Relaxed surfaces of CaCdHf2O6 (P21/m)

Miller indices refer to the conventional cell with roughly a = 5.7 Å, b = 8.0 Å, c = 5.5 Å, beta = 90.1°. A slab's termination, or an adsorbate's site, needn't be the most stable one. Unless it was free, the lattice is the bulk crystal's, which may come from another functional.

A (121) slab (6 Ca, 6 Cd, 12 Hf and 36 O atoms), relaxed in r2SCAN with the first 20 atoms held:
60
Lattice="7.9112 0 0 -0.2036 11.2753 0 0 0 23.0393" pbc="T T F"
O 5.352 8.267 10.329
O 1.66 0.386 10.48
O 5.846 2.413 10.546
O 2.398 6.037 10.467
O 0.051 4.37 10.927
Ca 3.815 1.556 11.407
Cd 7.873 1.572 11.391
O 3.905 10.493 11.41
Hf 2.029 4.263 11.52
Hf 5.984 4.263 11.52
Hf 1.927 9.901 11.52
Hf 5.882 9.901 11.52
Ca 0.243 6.97 11.632
Cd 4.095 6.954 11.648
O -0.051 9.309 11.629
O 4.006 4.156 12.112
O 6.123 6.113 12.493
O 1.66 2.489 12.573
O 2.398 8.14 12.559
O 6.616 0.259 12.711
O 5.718 3.298 7.816
O 6.091 8.982 7.78
O 1.714 10.822 7.765
O 1.97 5.063 7.878
O 3.845 7.351 8.041
O 0.139 1.979 8.472
Cd 3.906 4.249 8.478
Ca 7.76 4.339 8.524
Cd -0.013 9.82 8.565
Ca 3.827 9.82 8.557
O 4.091 0.931 8.669
Hf 2.002 1.231 8.741
Hf 2.01 6.852 8.725
Hf 5.776 7.288 8.7
Hf 6.009 1.589 8.766
O -0.084 6.806 8.785
O 1.98 8.788 9.717
O 5.494 5.384 9.788
O 6.346 11.062 9.806
O 2.588 2.99 9.934
O 1.469 5.537 13.105
O 5.419 8.74 13.233
O 6.475 3.142 13.252
O 1.874 11.013 13.322
Hf 6.193 1.238 14.339
Hf 2.047 1.674 14.314
O 4.142 1.72 14.255
Hf 5.96 6.937 14.274
Hf 2.055 7.295 14.299
O -0.033 7.595 14.37
Ca 4.209 4.187 14.516
Ca 0.027 9.982 14.482
Cd 3.866 9.981 14.475
Cd 0.151 4.277 14.561
O 3.919 6.547 14.567
O 0.213 1.175 14.999
O 2.087 3.463 15.161
O 6.251 5.229 15.223
O 2.14 8.979 15.275
O 5.674 10.82 15.259

A (121) slab with F added as an adsorbate (6 Ca, 6 Cd, 1 F, 12 Hf and 36 O atoms, net moment 1 μB), relaxed in r2SCAN with the first 36 atoms held:
61
Lattice="7.9112 0 0 -0.2036 11.2753 0 0 0 23.0393" pbc="T T F"
O 6.091 8.982 6.53
O 1.714 10.822 6.515
O 5.718 3.298 6.566
O 1.97 5.063 6.628
O 3.845 7.351 6.791
O 0.139 1.979 7.222
Cd 3.906 4.249 7.228
Ca 7.76 4.339 7.274
Cd -0.013 9.82 7.315
Ca 3.827 9.82 7.307
O 4.091 0.931 7.419
Hf 2.002 1.231 7.491
Hf 6.009 1.589 7.516
O -0.084 6.806 7.535
Hf 2.01 6.852 7.475
Hf 5.776 7.288 7.45
O 5.494 5.384 8.538
O 1.98 8.788 8.467
O 6.346 11.062 8.556
O 2.588 2.99 8.684
O 5.352 8.267 9.079
O 1.66 0.386 9.23
O 2.398 6.037 9.217
O 5.846 2.413 9.296
O 0.051 4.37 9.677
Cd 7.873 1.572 10.141
Ca 3.815 1.556 10.157
O 3.905 10.493 10.16
Hf 2.029 4.263 10.27
Hf 5.984 4.263 10.27
Hf 1.927 9.901 10.27
Hf 5.882 9.901 10.27
Ca 0.243 6.97 10.382
Cd 4.095 6.954 10.398
O -0.051 9.309 10.379
O 4.006 4.156 10.862
O 1.672 2.454 11.237
O 6.117 6.151 11.198
O 2.385 8.107 11.256
O 6.566 0.288 11.413
O 1.459 5.515 11.867
O 6.496 3.142 12.003
O 1.8 10.954 12.036
O 5.455 8.864 12.094
O 4.085 1.405 12.711
Hf 2.042 1.639 12.979
Hf 5.984 6.95 13.001
Hf 2.083 7.282 13.019
O -0.002 7.602 13.03
Hf 6.197 1.397 13.079
Ca 0.028 9.956 13.13
Cd 3.762 10.104 13.051
O 3.954 6.514 13.28
Cd 0.222 4.282 13.394
Ca 4.346 4.133 13.456
O 0.216 1.101 13.666
O 2.162 3.39 13.88
O 5.727 10.656 13.927
O 6.368 5.313 13.975
O 2.172 8.967 13.979
F 5.605 2.564 14.637

A (121) slab with F added as an adsorbate (6 Ca, 6 Cd, 1 F, 12 Hf and 36 O atoms, net moment 1 μB), relaxed in r2SCAN with the first 36 atoms held:
61
Lattice="7.9112 0 0 -0.2036 11.2753 0 0 0 23.0393" pbc="T T F"
O 6.091 8.982 6.53
O 1.714 10.822 6.515
O 5.718 3.298 6.566
O 1.97 5.063 6.628
O 3.845 7.351 6.791
O 0.139 1.979 7.222
Cd 3.906 4.249 7.228
Ca 7.76 4.339 7.274
Cd -0.013 9.82 7.315
Ca 3.827 9.82 7.307
O 4.091 0.931 7.419
Hf 2.002 1.231 7.491
Hf 6.009 1.589 7.516
O -0.084 6.806 7.535
Hf 2.01 6.852 7.475
Hf 5.776 7.288 7.45
O 5.494 5.384 8.538
O 1.98 8.788 8.467
O 6.346 11.062 8.556
O 2.588 2.99 8.684
O 5.352 8.267 9.079
O 1.66 0.386 9.23
O 2.398 6.037 9.217
O 5.846 2.413 9.296
O 0.051 4.37 9.677
Cd 7.873 1.572 10.141
Ca 3.815 1.556 10.157
O 3.905 10.493 10.16
Hf 2.029 4.263 10.27
Hf 5.984 4.263 10.27
Hf 1.927 9.901 10.27
Hf 5.882 9.901 10.27
Ca 0.243 6.97 10.382
Cd 4.095 6.954 10.398
O -0.051 9.309 10.379
O 4.006 4.156 10.862
O 6.111 6.121 11.223
O 2.349 8.091 11.235
O 6.511 0.339 11.333
O 1.716 2.435 11.253
O 1.48 5.45 11.876
O 6.477 3.117 11.996
O 5.534 8.831 12.084
O 1.72 10.979 12.055
Hf 6.18 1.299 12.966
Hf 2.032 1.583 13.003
O 4.136 1.657 12.988
Hf 2.084 7.209 12.961
O 0.038 7.493 12.995
O 3.942 6.446 13.115
Ca 4.171 4.142 13.231
Hf 6.013 6.849 13.199
Ca 0.024 9.838 13.214
Cd 0.19 4.203 13.367
O 0.15 1.224 13.711
Cd 4.109 9.583 13.741
O 2.099 3.371 13.896
O 5.818 10.741 13.907
O 6.268 5.09 13.999
O 2.201 8.856 14.055
F 5.635 8.052 14.773

A (121) slab (6 Ca, 6 Cd, 12 Hf and 36 O atoms), relaxed in r2SCAN with the first 36 atoms held:
60
Lattice="7.9112 0 0 -0.2036 11.2753 0 0 0 23.0393" pbc="T T F"
O 6.091 8.982 6.53
O 1.714 10.822 6.515
O 5.718 3.298 6.566
O 1.97 5.063 6.628
O 3.845 7.351 6.791
O 0.139 1.979 7.222
Cd 3.906 4.249 7.228
Ca 7.76 4.339 7.274
Cd -0.013 9.82 7.315
Ca 3.827 9.82 7.307
O 4.091 0.931 7.419
Hf 2.002 1.231 7.491
Hf 6.009 1.589 7.516
O -0.084 6.806 7.535
Hf 2.01 6.852 7.475
Hf 5.776 7.288 7.45
O 5.494 5.384 8.538
O 1.98 8.788 8.467
O 6.346 11.062 8.556
O 2.588 2.99 8.684
O 5.352 8.267 9.079
O 1.66 0.386 9.23
O 2.398 6.037 9.217
O 5.846 2.413 9.296
O 0.051 4.37 9.677
Cd 7.873 1.572 10.141
Ca 3.815 1.556 10.157
O 3.905 10.493 10.16
Hf 2.029 4.263 10.27
Hf 5.984 4.263 10.27
Hf 1.927 9.901 10.27
Hf 5.882 9.901 10.27
Ca 0.243 6.97 10.382
Cd 4.095 6.954 10.398
O -0.051 9.309 10.379
O 4.006 4.156 10.862
O 1.708 2.447 11.243
O 6.142 6.111 11.214
O 2.335 8.102 11.26
O 6.551 0.307 11.379
O 1.455 5.517 11.863
O 6.472 3.15 12.014
O 5.402 8.729 11.974
O 1.88 10.993 12.083
Hf 2.046 1.67 13.019
O 4.135 1.713 12.993
Hf 5.958 6.931 12.997
Hf 2.048 7.279 13.02
Hf 6.184 1.235 13.05
O -0.038 7.591 13.116
Cd 3.869 9.973 13.224
Ca 4.207 4.181 13.259
Cd 0.137 4.277 13.324
O 3.914 6.535 13.269
Ca 0.05 9.971 13.258
O 0.209 1.167 13.694
O 2.075 3.454 13.879
O 6.236 5.233 13.972
O 2.148 8.957 14.013
O 5.693 10.808 13.972
